Relaxed surfaces of La8VNb7O32 (P2)

Miller indices refer to the conventional cell with roughly a = 11.0 Å, b = 11.5 Å, c = 5.2 Å, beta = 86.6°. A slab's termination, or an adsorbate's site, needn't be the most stable one. Unless it was free, the lattice is the bulk crystal's, which may come from another functional.

A (010) slab (8 La, 7 Nb, 32 O and 1 V atoms), relaxed in r2SCAN+rVV10 with the first 16 atoms held:
48
Lattice="5.2082 0 0 0.6338 11.0018 0 0 0 26.1613" pbc="T T F"
Nb 2.739 2.767 11.428
Nb 3.103 8.234 11.428
La 0 0 11.654
La 0.317 5.501 11.719
O 3.923 1.915 12.562
O 1.531 3.563 12.585
O 4.311 7.439 12.585
O 1.919 9.087 12.562
O 1.309 0.788 13.573
O 4.085 4.66 13.635
O 1.757 6.342 13.635
O 4.533 10.214 13.573
La 5.309 2.719 14.501
La 0.534 8.282 14.501
Nb 2.604 0 14.631
Nb 2.921 5.501 14.81
O 1.157 1.709 7.887
O 4.388 3.817 7.912
O 1.454 7.185 7.912
O 4.685 9.293 7.887
La 2.604 0 8.743
La 2.921 5.501 8.775
Nb 0.168 2.749 9.007
Nb 5.674 8.252 9.007
O 4.152 1.464 9.79
O 1.376 4.038 9.83
O 4.466 6.963 9.83
O 1.69 9.538 9.79
O 1.623 1.443 10.597
O 3.895 4.078 10.638
O 1.947 6.924 10.638
O 4.219 9.558 10.597
O 3.457 1.473 15.455
O 2.385 9.528 15.455
O 1.702 4.197 15.572
O 4.14 6.804 15.572
O 0.978 1.188 16.419
O 4.229 4.229 16.402
O 1.613 6.773 16.402
O 4.864 9.814 16.419
Nb 0.317 5.501 17.151
V 0 0 17.315
La 2.676 2.691 17.383
La 3.166 8.311 17.383
O 4.166 0.914 18.264
O 1.248 4.391 18.262
O 4.594 6.611 18.262
O 1.676 10.088 18.264

A (010) slab (8 La, 7 Nb, 32 O and 1 V atoms), relaxed in r2SCAN+rVV10 with the first 16 atoms held:
48
Lattice="5.2082 0 0 0.6338 11.0018 0 0 0 26.4416" pbc="T T F"
La 2.604 0 11.722
La 2.921 5.501 11.697
Nb 5.361 2.762 11.972
Nb 0.481 8.24 11.972
O 4.278 1.44 12.806
O 1.239 4.073 12.83
O 4.603 6.929 12.83
O 1.564 9.561 12.806
O 1.673 1.449 13.566
O 3.844 4.071 13.584
O 1.998 6.931 13.584
O 4.169 9.553 13.566
Nb 2.739 2.767 14.428
Nb 3.103 8.234 14.428
La 0 0 14.654
La 0.317 5.501 14.718
O 4.59 4.248 7.93
O 1.252 6.754 7.93
O 0.845 1.136 8.032
O 4.997 9.866 8.032
V 0 0 8.932
La 2.84 2.713 8.909
Nb 0.317 5.501 8.878
La 3.002 8.289 8.909
O 3.968 0.883 9.847
O 1.687 4.548 9.783
O 4.155 6.454 9.783
O 1.874 10.119 9.847
O 4.229 3.64 10.782
O 1.613 7.362 10.782
O 1.382 1.948 10.852
O 4.461 9.054 10.852
O 3.883 1.863 15.58
O 1.611 3.642 15.615
O 4.231 7.36 15.615
O 1.959 9.138 15.58
O 1.243 0.955 16.553
O 4.263 4.536 16.592
O 1.579 6.465 16.592
O 4.599 10.046 16.553
Nb 2.604 0 17.466
La 5.361 2.739 17.54
Nb 2.921 5.501 17.524
La 0.481 8.262 17.54
O 3.536 1.231 18.439
O 2.306 9.771 18.439
O 1.972 4.272 18.48
O 3.871 6.73 18.48
